Relaxed crystal structures

Ag2HgAs2 (Cmcm), relaxed in r2SCAN+rVV10:
{"group": "Cmcm", "cell": {"a": 3.467, "b": 11.817, "c": 12.099}, "sites": [["Ag", "4a", 0, 0, 0], ["Ag", "4c", 0, 0.2601, 0.25], ["Hg", "4c", 0, 0.9633, 0.25], ["As", "8f", 0, 0.2041, 0.0513]]}

Na2BaAs2 (I4/mmm), relaxed in r2SCAN:
{"group": "I4/mmm", "cell": {"a": 4.696, "c": 12.272}, "sites": [["Ba", "2a", 0, 0, 0], ["Na", "4d", 0, 0.5, 0.25], ["As", "4e", 0, 0, 0.3978]]}
